Relaxed structures from a DFT study of an adlayer of Cp on Si/Ti-terminated C54-TiSi2(131) (axes a < b < c)

They can include metastable forms and reference structures, such as a clean host or a free molecule. Learned potentials proposed many of the starting structures, and made any amorphous part.

A slab (C30H30Si48Ti24), relaxed in rev-vdW-DF2 with the first 36 atoms held:
132
Lattice="11.2998 0 0 -0.3276 9.7828 0 0 0 27.5" pbc="T T F"
Ti 2.534 0.134 6.02
Si -0.004 1.211 6
Si 8.731 2.317 6.04
Ti 6.192 3.394 6.02
Si 3.653 4.472 6
Si 1.088 5.578 6.04
Ti 9.849 6.655 6.02
Si 7.311 7.733 6
Si 4.746 8.839 6.04
Si 6.667 0.95 6.575
Si 4.103 2.057 6.615
Ti 1.564 3.134 6.595
Si 10.325 4.211 6.575
Si 7.76 5.317 6.615
Ti 5.221 6.395 6.595
Si 2.682 7.472 6.575
Si 0.117 8.578 6.615
Ti 8.879 9.656 6.595
Si 4.083 0.167 8.302
Si 1.518 1.274 8.342
Ti 10.279 2.351 8.322
Si 7.74 3.428 8.302
Si 5.175 4.535 8.342
Ti 2.636 5.612 8.322
Si 0.098 6.689 8.302
Si 8.832 7.796 8.342
Ti 6.294 8.873 8.322
Si 8.189 1.013 8.918
Ti 5.651 2.09 8.898
Si 3.112 3.168 8.878
Si 0.547 4.274 8.918
Ti 9.308 5.351 8.898
Si 6.769 6.428 8.878
Si 4.204 7.535 8.918
Ti 1.666 8.612 8.898
Si 10.427 9.69 8.878
Ti 3.064 1.29 10.592
Si 0.528 2.369 10.59
Ti 6.72 4.554 10.6
Si 4.185 5.631 10.586
Ti 10.377 7.842 10.649
Si 7.84 8.912 10.634
Si 5.592 0.265 10.7
Si 9.232 3.519 10.678
Si 1.587 6.788 10.686
Si 7.184 2.144 11.229
Si 4.643 3.179 11.223
Si 10.825 5.4 11.161
Si 8.287 6.463 11.23
Si 3.187 8.665 11.206
Si 0.647 9.756 11.245
Ti 9.7 1.089 11.303
Ti 2.061 4.309 11.284
Ti 5.708 7.591 11.312
Si 2.055 2.375 12.836
Ti 10.829 3.515 12.833
Si 5.712 5.675 12.842
Ti 3.167 6.782 12.84
Ti 7.154 0.299 12.929
Si 4.634 1.212 12.882
Si 8.333 4.495 12.87
Si 0.664 7.793 12.921
Si 9.362 9.006 12.936
Si 3.729 4.295 13.205
Si 7.382 7.609 13.231
Si 0.04 1.028 13.32
Si 1.029 5.449 13.536
Ti 2.447 0.017 13.728
Ti 6.076 3.335 13.718
Ti 9.725 6.575 13.654
Si 4.649 8.64 13.737
Si 8.712 2.248 13.84
C 4.309 3.749 15.092
H 6.831 0.77 15.229
C 8.027 6.946 15.177
H 2.318 1.534 15.317
H 3.221 3.732 15.335
H 8.042 4.691 15.301
H 0.858 8.817 15.287
C 1.549 5.352 15.444
C 8.586 5.616 15.374
H 4.96 5.886 15.435
H 4.54 1.538 15.505
C 4.986 2.518 15.531
H 6.979 7.133 15.46
H 10.783 0.283 15.619
C 5.158 4.832 15.579
H 0.688 6.029 15.586
C 9.089 7.859 15.558
H 8.971 8.928 15.631
C 5.136 8.823 15.694
C 9.237 1.962 15.827
H 0.619 3.312 15.892
C 9.874 5.739 15.899
H 4.201 9.413 15.871
C 6.322 9.681 15.873
C 2.54 0.7 16.011
H 8.362 1.317 15.976
H 2.921 7.051 15.972
C 10.2 7.119 15.986
C 1.524 9.231 16.063
C 10.429 1.138 16.181
C 1.313 4.098 16.188
H 10.477 4.903 16.232
C 2.587 6.049 16.222
C 6.078 2.884 16.324
C 6.172 4.295 16.362
H -0.202 7.553 16.409
C 5.225 7.882 16.834
H 6.697 2.198 16.89
H 6.877 4.884 16.94
C 9.185 2.939 16.956
C 6.981 9.335 17.028
H 8.431 3.698 17.096
H 4.479 7.148 17.099
C 3.13 0.909 17.291
C 2.064 4.124 17.336
C 10.948 1.541 17.374
C 2.839 5.335 17.366
C 1.697 8.697 17.352
H 8.203 0.01 17.452
H 3.722 1.77 17.588
C 6.292 8.224 17.62
H 1.329 7.743 17.718
H 0.497 1.085 17.882
C 10.169 2.659 17.855
H 2.073 3.35 18.102
C 2.484 9.6 18.102
H 3.501 5.625 18.182
H 6.561 7.757 18.568
H 10.335 3.185 18.796
H 2.824 9.445 19.125

A slab (C30H30Si48Ti24), relaxed in rev-vdW-DF2 with the first 36 atoms held:
132
Lattice="11.2998 0 0 -0.3276 9.7828 0 0 0 27.5" pbc="T T F"
Ti 2.534 0.134 6.02
Si -0.004 1.211 6
Si 8.731 2.317 6.04
Ti 6.192 3.394 6.02
Si 3.653 4.472 6
Si 1.088 5.578 6.04
Ti 9.849 6.655 6.02
Si 7.311 7.733 6
Si 4.746 8.839 6.04
Si 6.667 0.95 6.575
Si 4.103 2.057 6.615
Ti 1.564 3.134 6.595
Si 10.325 4.211 6.575
Si 7.76 5.317 6.615
Ti 5.221 6.395 6.595
Si 2.682 7.472 6.575
Si 0.117 8.578 6.615
Ti 8.879 9.656 6.595
Si 4.083 0.167 8.302
Si 1.518 1.274 8.342
Ti 10.279 2.351 8.322
Si 7.74 3.428 8.302
Si 5.175 4.535 8.342
Ti 2.636 5.612 8.322
Si 0.098 6.689 8.302
Si 8.832 7.796 8.342
Ti 6.294 8.873 8.322
Si 8.189 1.013 8.918
Ti 5.651 2.09 8.898
Si 3.112 3.168 8.878
Si 0.547 4.274 8.918
Ti 9.308 5.351 8.898
Si 6.769 6.428 8.878
Si 4.204 7.535 8.918
Ti 1.666 8.612 8.898
Si 10.427 9.69 8.878
Ti 3.063 1.291 10.592
Si 0.527 2.369 10.59
Ti 6.72 4.555 10.6
Si 4.184 5.632 10.586
Ti 10.376 7.843 10.649
Si 7.839 8.913 10.634
Si 5.59 0.266 10.701
Si 9.231 3.52 10.679
Si 1.586 6.789 10.687
Si 7.183 2.145 11.228
Si 4.642 3.18 11.224
Si 10.823 5.401 11.161
Si 8.286 6.463 11.229
Si 3.186 8.665 11.206
Si 0.646 9.756 11.244
Ti 9.699 1.09 11.302
Ti 2.059 4.31 11.285
Ti 5.707 7.593 11.311
Si 2.052 2.376 12.835
Ti 10.828 3.516 12.833
Si 5.71 5.676 12.84
Ti 3.165 6.784 12.841
Ti 7.152 0.301 12.929
Si 4.632 1.214 12.882
Si 8.331 4.497 12.872
Si 0.661 7.795 12.921
Si 9.36 9.008 12.935
Si 3.726 4.298 13.206
Si 7.379 7.611 13.228
Si 0.038 1.03 13.319
Si 1.025 5.452 13.536
Ti 2.445 0.02 13.728
Ti 6.073 3.337 13.718
Ti 9.722 6.578 13.656
Si 4.647 8.643 13.737
Si 8.708 2.251 13.84
C 4.303 3.755 15.089
H 6.825 0.777 15.228
C 8.023 6.951 15.178
H 2.307 1.541 15.316
H 3.217 3.739 15.34
H 8.039 4.697 15.306
H 0.858 8.819 15.288
C 1.546 5.362 15.444
C 8.582 5.623 15.38
H 4.957 5.892 15.433
H 4.532 1.544 15.504
C 4.979 2.523 15.53
H 6.973 7.14 15.457
H 10.779 0.29 15.62
C 5.153 4.838 15.578
H 0.684 6.04 15.583
C 9.083 7.868 15.556
H 8.964 8.937 15.627
C 5.13 8.83 15.695
C 9.232 1.968 15.826
H 0.617 3.325 15.904
C 9.87 5.748 15.905
H 4.194 9.419 15.87
C 6.316 9.688 15.872
C 2.533 0.709 16.01
H 8.357 1.322 15.975
H 2.919 7.064 15.959
C 10.195 7.129 15.988
C 1.52 9.237 16.064
C 10.425 1.145 16.181
C 1.311 4.113 16.194
H 10.474 4.915 16.241
C 2.586 6.064 16.215
C 6.07 2.889 16.325
C 6.165 4.3 16.363
H -0.208 7.565 16.41
C 5.219 7.89 16.834
H 6.687 2.202 16.892
H 6.869 4.888 16.942
C 9.178 2.945 16.953
C 6.976 9.342 17.027
H 8.423 3.703 17.092
H 4.474 7.156 17.099
C 3.12 0.922 17.291
C 2.065 4.145 17.341
C 10.944 1.551 17.373
C 2.84 5.356 17.362
C 1.693 8.707 17.355
H 8.199 0.017 17.45
H 3.707 1.786 17.587
C 6.288 8.231 17.62
H 1.329 7.751 17.721
H 0.493 1.098 17.882
C 10.163 2.669 17.852
H 2.074 3.376 18.112
C 2.476 9.614 18.103
H 3.503 5.651 18.176
H 6.558 7.764 18.568
H 10.327 3.197 18.792
H 2.815 9.462 19.127
